Relaxed structures from a DFT study of interstitial H near the interface of Si3N4 on Si(001)

They can include metastable forms and reference structures, such as a clean host or a free molecule. Learned potentials proposed many of the starting structures, and made any amorphous part.

A periodic cell (H37N144Si326, net moment 1 μB), relaxed in HSE06:
507
Lattice="11.5491 11.5491 0 -11.5491 11.5491 0 0.5542 0.4135 28.1478" pbc="T T T"
Si -4.993 8.945 0.029
Si 6.557 8.945 0.028
N -4.678 15.085 0.026
N 6.867 15.085 0.036
N -0.135 5.012 0.109
N -5 10.632 0.121
N 6.548 10.633 0.119
N -0.133 16.559 0.111
H 0.093 5.987 0.255
H 0.094 17.534 0.255
N -7.501 15.498 0.468
N 4.041 15.501 0.467
N -7.393 11.773 0.575
N 4.154 11.77 0.573
Si -1.84 12.003 0.803
Si 9.709 12.006 0.799
Si -1.623 4.554 0.978
Si -1.835 8.475 0.964
Si -1.621 16.101 0.98
Si -1.834 20.024 0.962
Si 2.493 3.467 1.143
Si 2.489 15.015 1.146
Si -9.001 11.523 1.237
Si 2.547 11.521 1.238
Si -5.898 15.356 1.208
Si 5.641 15.357 1.212
Si 2.822 7.726 1.349
Si 2.819 19.275 1.35
Si -5.906 11.412 1.41
Si 5.642 11.412 1.409
Si -6.337 7.836 1.555
Si 5.215 7.835 1.554
Si -1.585 2.373 2.212
Si -1.582 13.916 2.22
Si 2.13 5.663 2.349
Si -1.775 6.392 2.372
Si 2.128 17.211 2.351
Si -1.774 17.94 2.371
Si -5.66 5.811 2.511
Si -1.917 10.206 2.486
Si 9.632 10.209 2.482
Si -5.656 17.359 2.509
Si -9.382 9.644 2.584
Si 2.167 9.642 2.586
Si -5.546 13.471 2.563
Si 5.983 13.473 2.567
Si -9.275 13.361 2.703
Si 2.271 13.357 2.706
Si -5.833 9.681 2.933
Si 5.719 9.681 2.932
Si 0.186 6.061 3.7
Si -3.511 13.713 3.727
Si 8.024 13.73 3.704
Si 0.185 17.606 3.702
Si 0.204 2.161 3.779
Si -3.673 6.06 3.771
Si 0.1 9.887 3.771
Si 0.204 13.702 3.79
Si -3.669 17.604 3.772
Si 0.1 21.44 3.765
Si 3.974 5.779 3.885
Si 3.97 17.323 3.889
Si -3.725 9.854 3.956
Si 7.825 9.859 3.953
Si -7.387 13.498 4.039
Si 4.147 13.482 4.059
Si -7.707 9.744 4.226
Si 3.845 9.741 4.224
Si -3.624 4.088 5.113
Si 0.182 4.117 5.109
Si 0.168 7.931 5.143
Si -3.617 15.632 5.119
Si 0.182 15.663 5.116
Si 0.167 19.481 5.137
Si 0.163 0.239 5.182
Si -3.698 7.893 5.244
Si 7.854 7.892 5.24
Si -3.655 11.822 5.23
Si 0.165 11.778 5.197
Si 7.872 11.848 5.198
Si 3.955 7.705 5.317
Si -7.496 15.485 5.298
Si 4.046 15.479 5.305
Si 3.951 19.252 5.317
Si -7.525 11.697 5.473
Si 4.006 11.675 5.498
Si -1.726 4.072 6.512
Si -1.72 15.612 6.523
Si -1.737 19.413 6.548
Si 2.068 4.044 6.557
Si -5.621 7.841 6.602
Si 5.934 7.842 6.601
Si -1.741 7.866 6.553
Si 2.026 7.854 6.61
Si -1.741 11.732 6.602
Si 9.784 11.772 6.558
Si -5.526 15.584 6.562
Si 2.063 15.584 6.569
Si 6.019 15.584 6.562
Si 2.019 19.398 6.608
Si -5.535 11.739 6.689
Si 6.013 11.74 6.685
Si -9.517 11.791 6.652
Si 2.014 11.756 6.69
Si -1.745 2.169 7.913
Si -1.739 5.958 7.937
Si -9.431 9.805 7.908
Si 9.75 9.819 7.877
Si -1.739 13.699 7.922
Si -1.742 17.506 7.942
Si 2.042 2.171 7.983
Si -5.582 5.933 7.962
Si 2.057 5.942 7.959
Si 5.97 5.934 7.961
Si -5.581 9.756 7.979
Si -1.744 9.772 7.954
Si 2.069 9.771 7.976
Si 5.974 9.758 7.977
Si -5.571 13.7 7.983
Si 2.036 13.703 7.992
Si 5.974 13.7 7.982
Si 2.062 17.488 7.965
Si 0.159 21.611 9.11
Si 0.134 2.221 9.339
Si -3.663 5.95 9.315
Si 0.162 5.958 9.333
Si 4.011 5.959 9.287
Si -3.667 9.739 9.343
Si 7.888 9.744 9.344
Si -7.534 9.776 9.314
Si 4.021 9.774 9.307
Si -7.541 13.71 9.294
Si -3.641 13.7 9.32
Si 4.006 13.703 9.299
Si 7.906 13.707 9.317
Si 0.164 17.4 9.329
Si -3.663 17.493 9.319
Si 4.012 17.5 9.294
Si 0.168 9.741 9.352
Si 0.133 13.664 9.354
H 0.129 20.393 10.145
Si 0.166 0.276 10.619
Si -7.531 11.739 10.593
Si -3.66 11.732 10.606
Si 0.167 11.704 10.633
Si 4.017 11.732 10.597
Si 7.889 11.738 10.601
Si -3.672 4.069 10.719
Si 0.165 4.104 10.745
Si 3.999 4.074 10.684
Si -3.679 7.818 10.745
Si 4.018 7.846 10.702
Si -3.67 15.61 10.724
Si 3.997 15.614 10.69
Si -3.67 19.364 10.742
Si 4.013 19.389 10.705
Si 0.178 7.826 10.751
Si 0.164 15.561 10.754
Si 0.19 18.95 11.05
Si -9.445 11.747 11.948
Si -5.601 11.768 11.924
Si 5.95 11.769 11.924
Si -1.753 11.663 11.97
Si 2.105 11.746 11.96
Si 9.798 11.665 11.956
Si -5.636 15.632 12.048
Si -1.754 4.072 12.092
Si 2.11 4.08 12.096
Si -5.632 7.822 12.107
Si -1.754 7.781 12.11
Si 2.121 7.827 12.123
Si 5.923 7.824 12.103
Si -1.756 15.613 12.101
Si 2.109 15.62 12.105
Si 5.913 15.632 12.05
Si -1.801 19.276 12.187
Si 2.174 19.326 12.201
Si 2.144 2.096 13.349
Si -5.575 9.866 13.28
Si 2.077 9.851 13.334
Si 5.982 9.866 13.279
Si -1.745 13.598 13.27
Si 9.809 13.601 13.262
Si -5.668 13.671 13.316
Si 5.884 13.671 13.317
Si 2.067 21.398 13.33
Si -1.757 9.753 13.359
Si 9.804 9.751 13.352
Si 2.15 13.642 13.358
Si -1.749 5.915 13.597
Si 2.139 5.927 13.604
Si 5.881 5.907 13.569
Si -1.774 17.425 13.645
Si 2.163 17.439 13.649
Si 5.88 17.454 13.573
Si -3.697 13.561 14.531
Si 7.858 13.564 14.527
Si 0.178 2.018 14.59
Si -7.506 10.012 14.572
Si 4.051 10.015 14.573
Si 0.179 13.567 14.593
Si -3.689 9.733 14.683
Si 7.868 9.733 14.678
Si 0.159 9.774 14.714
Si 0.158 21.319 14.719
Si -7.526 13.735 14.79
Si 4.029 13.736 14.797
Si -3.736 5.84 14.926
Si 0.21 5.92 14.986
Si -3.759 17.366 14.959
Si 0.212 17.461 15
Si 4.022 5.919 15.115
Si 4.042 17.443 15.153
Si -3.702 11.716 15.928
Si 7.851 11.716 15.923
Si -7.433 8.209 15.974
Si 4.117 8.214 15.974
Si 0.095 11.721 16.019
Si 11.644 11.722 16.017
Si 0.171 3.785 16.096
Si -7.536 11.821 16.126
Si 4.017 11.822 16.13
Si -3.696 15.265 16.096
Si 0.172 15.327 16.105
Si 7.866 15.281 16.08
Si -3.777 7.862 16.151
Si 7.772 7.86 16.152
Si 0.288 7.975 16.245
Si 0.288 19.519 16.252
Si -7.554 15.348 16.573
Si 4.009 15.338 16.591
H -1.93 9.804 17.119
H 9.617 9.802 17.122
Si -1.75 3.146 17.281
Si -1.805 8.315 17.306
Si -1.861 12.222 17.28
Si 9.689 12.225 17.279
Si -1.752 14.689 17.286
Si -1.807 19.861 17.308
Si 2.353 8.676 17.394
Si -5.522 11.695 17.391
Si 6.032 11.695 17.39
Si -9.557 11.784 17.396
Si 1.993 11.782 17.398
Si 2.355 20.226 17.395
Si -5.646 8.524 17.462
Si 5.905 8.525 17.464
Si 1.812 3.305 17.73
Si -5.385 14.747 17.655
Si 6.175 14.75 17.652
Si 1.817 14.848 17.736
N -5.468 10.124 18.172
N 6.085 10.126 18.174
N -9.437 10.244 18.253
N 2.112 10.241 18.254
N 1.63 1.638 18.473
N 2.772 7.429 18.544
N -5.275 13.088 18.465
N 6.291 13.09 18.461
N 1.631 13.182 18.478
N 2.772 18.98 18.546
N -5.899 7.373 18.738
N 5.65 7.371 18.737
H -5.173 6.667 18.805
H 6.375 6.664 18.802
N -1.737 3.986 18.87
N 1.342 4.519 18.939
H 0.04 7.19 18.884
H -4.732 10.087 18.885
H 6.822 10.088 18.885
N -1.739 15.533 18.873
N -4.897 15.872 18.945
N 6.657 15.874 18.943
N 1.343 16.065 18.942
H 0.041 18.74 18.885
N 4.022 5.093 19.433
Si 4.177 6.828 19.407
N -0.407 9.881 19.434
Si -1.607 11.147 19.394
Si 9.943 11.148 19.393
N 4.023 16.643 19.432
Si 4.177 18.377 19.408
N -0.405 21.432 19.433
Si 1.36 7.33 19.535
Si 1.36 18.881 19.536
Si -1.716 8.71 19.615
Si -1.715 20.261 19.616
Si -3.315 4.061 19.67
Si -3.318 15.607 19.67
Si -0.212 4.239 19.756
Si 1.254 10.145 19.787
Si -0.212 15.786 19.757
Si 1.255 21.696 19.787
Si 0.795 1.363 20.042
Si 0.794 12.909 20.044
N -2.782 10.071 20.121
N 8.768 10.073 20.121
N -0.865 12.41 20.216
N 10.686 12.412 20.215
Si -5.129 13.239 20.222
Si 6.425 13.239 20.219
Si -6.174 15.847 20.19
Si 5.377 15.847 20.186
Si 2.476 4.892 20.261
Si 2.477 16.441 20.261
H -1.483 13.188 20.412
H 10.067 13.19 20.412
N 1.64 8.727 20.545
N 1.641 20.278 20.546
N -3.719 14.169 20.617
N 7.832 14.171 20.617
N 0.514 2.919 20.655
N -6.438 14.254 20.707
N 5.113 14.252 20.702
N 0.512 14.466 20.655
N 1.746 6.329 20.814
N -9.941 11.534 20.8
N 1.606 11.53 20.802
N 1.747 17.879 20.814
H -7.539 10.245 20.886
H 4.01 10.244 20.885
N -2.24 7.761 20.988
H -5.405 8.675 21.042
H 6.144 8.673 21.043
N -2.24 19.31 20.987
N -3.146 5.048 21.082
N -3.148 16.595 21.081
N 4.156 7.166 21.181
N 4.157 18.715 21.181
N -0.593 5.058 21.265
N -0.593 16.606 21.265
Si 2.579 7.717 21.528
N -5.548 12.118 21.513
N 6.003 12.118 21.509
Si 2.581 19.267 21.528
H -5.02 5.784 21.598
Si -3.183 9.219 21.599
Si 8.366 9.219 21.598
H -5.021 17.335 21.599
Si -1.944 6.149 21.683
N -4.909 9.233 21.733
N 6.64 9.233 21.732
N -5.762 16.652 21.661
N 5.787 16.651 21.659
Si -1.945 17.697 21.682
N 3.098 4.374 21.809
N 3.099 15.923 21.808
N -7.547 10.403 21.893
N 4.003 10.403 21.892
Si -0.292 3.482 22.04
Si -0.293 15.029 22.04
Si -3.236 15.137 21.991
Si 8.314 15.138 21.991
Si 4.289 5.7 22.206
Si -8.886 11.477 22.228
Si 2.663 11.476 22.227
Si -6.656 13.344 22.162
Si 4.894 13.344 22.158
Si 4.29 17.247 22.205
Si -5.835 10.58 22.296
Si 5.715 10.58 22.294
N -1.756 2.768 22.375
N -8.37 13.126 22.363
N 3.18 13.126 22.36
N -1.757 14.315 22.375
H 0.054 8.739 22.477
H 0.055 20.289 22.477
Si 2.512 3.108 22.832
H -0.524 11.576 22.809
H 11.025 11.579 22.808
Si 2.512 14.656 22.831
N -0.235 7.955 23.049
N -0.234 19.505 23.048
N 2.415 8.079 23.114
N 2.415 19.628 23.114
N 0.83 3.048 23.215
N -2.568 9.542 23.229
N 8.981 9.543 23.227
N 0.83 14.595 23.214
N -2.261 6.419 23.415
N -2.261 17.969 23.413
N -3.538 15.357 23.701
N 8.011 15.357 23.701
Si -1.725 8.084 23.825
N -9.453 10.845 23.799
N 2.097 10.845 23.8
N -0.655 11.532 23.817
N 10.894 11.534 23.816
N -6.102 13.578 23.82
N 5.446 13.578 23.818
Si -1.725 19.634 23.823
N 4.226 5.943 23.912
Si 1.112 7.428 23.938
N -3.318 12.494 23.868
N 8.231 12.494 23.867
Si -2.43 13.961 23.901
Si 9.119 13.961 23.901
N 4.226 17.491 23.911
Si 1.113 18.976 23.937
N -5.484 10.82 24.006
N 6.066 10.82 24.004
N 1.372 5.788 24.104
N 1.371 17.337 24.102
H 4.429 7.928 24.249
Si -2.315 11.08 24.184
Si 9.235 11.081 24.182
Si 2.668 9.256 24.309
H 4.429 19.478 24.251
Si 2.667 20.805 24.309
N 3.087 3.523 24.374
Si -4.954 12.428 24.449
Si 6.595 12.428 24.447
N 3.086 15.071 24.373
Si -3.15 5.324 24.477
H 0.614 5.274 24.541
H 0.613 16.822 24.54
Si -3.149 16.873 24.476
Si 2.839 5.197 24.748
N -7.25 8.833 24.692
N 4.3 8.833 24.691
Si 2.838 16.745 24.746
Si 0.45 2.751 24.839
Si 0.804 11.546 24.773
Si 0.45 14.299 24.838
Si 0.804 23.096 24.772
N -4.503 6.288 24.89
N -4.501 17.838 24.89
Si 5.497 5.636 25.017
Si 5.496 17.184 25.017
N -1.257 2.524 25.066
N -1.257 14.072 25.065
Si -7.079 14.337 25.07
Si 4.47 14.337 25.069
N 1.405 8.444 25.32
Si -5.986 9.77 25.288
Si 5.563 9.77 25.286
N 1.405 19.993 25.319
N 1.302 1.489 25.534
N -1.449 8.403 25.549
N 1.302 13.037 25.534
N -1.448 19.952 25.547
N -6.315 15.686 25.789
N 5.233 15.686 25.789
N 0.407 4.087 25.907
N -2.741 10.834 25.857
N 8.808 10.834 25.856
N 0.408 15.634 25.906
N -2.427 4.889 26.011
N -2.422 16.441 26.008
N 0.344 10.722 26.145
N 0.345 22.271 26.144
N -4.969 12.553 26.191
N 6.579 12.552 26.189
Si -1.234 15.276 26.249
Si -1.235 3.728 26.25
N -4.564 8.835 26.282
N 6.986 8.835 26.281
Si 0.113 9.047 26.254
N -7.617 13.272 26.315
N 3.931 13.271 26.314
Si 0.113 20.597 26.253
Si -4.777 7.069 26.442
Si 6.774 7.069 26.442
Si -2.728 9.223 26.353
Si 8.822 9.223 26.352
N 2.821 5.335 26.489
N -6.789 10.572 26.53
N 4.76 10.571 26.527
N 2.819 16.883 26.487
N 5.197 6.514 26.562
N 5.195 18.064 26.561
Si -9.234 13.265 26.941
Si 2.314 13.263 26.942
H -7.513 10.036 26.986
H 4.037 10.034 26.983
Si -3.547 11.932 27.036
Si 8.002 11.932 27.033
Si -6.505 12.176 27.003
Si 5.043 12.175 27.002
Si 4.446 5.06 27.069
Si 4.443 16.61 27.068
Si 1.427 4.57 27.164
Si 1.427 16.117 27.164
H -1.294 3.249 27.633
H -1.296 14.796 27.631
Si -2.962 5.086 27.678
N -3.759 6.583 27.692
Si -2.958 16.636 27.675
N -3.756 18.133 27.691
Si 0.446 11.08 27.824
Si 0.447 22.63 27.822
N 2.075 3.181 27.939
N -2.517 12.869 27.909
N 9.031 12.87 27.905
N 2.074 14.728 27.941
N 0.047 9.258 28.02
N -9.514 11.887 27.999
N 2.034 11.886 28
N 0.048 20.808 28.019
H -3.165 7.316 28.067
H 2.997 8.323 28.068
N -2.71 8.997 28.061
N 8.84 8.998 28.06
H -3.788 14.531 28.12
H 7.757 14.532 28.128
H -3.163 18.866 28.068
H 2.993 19.872 28.068
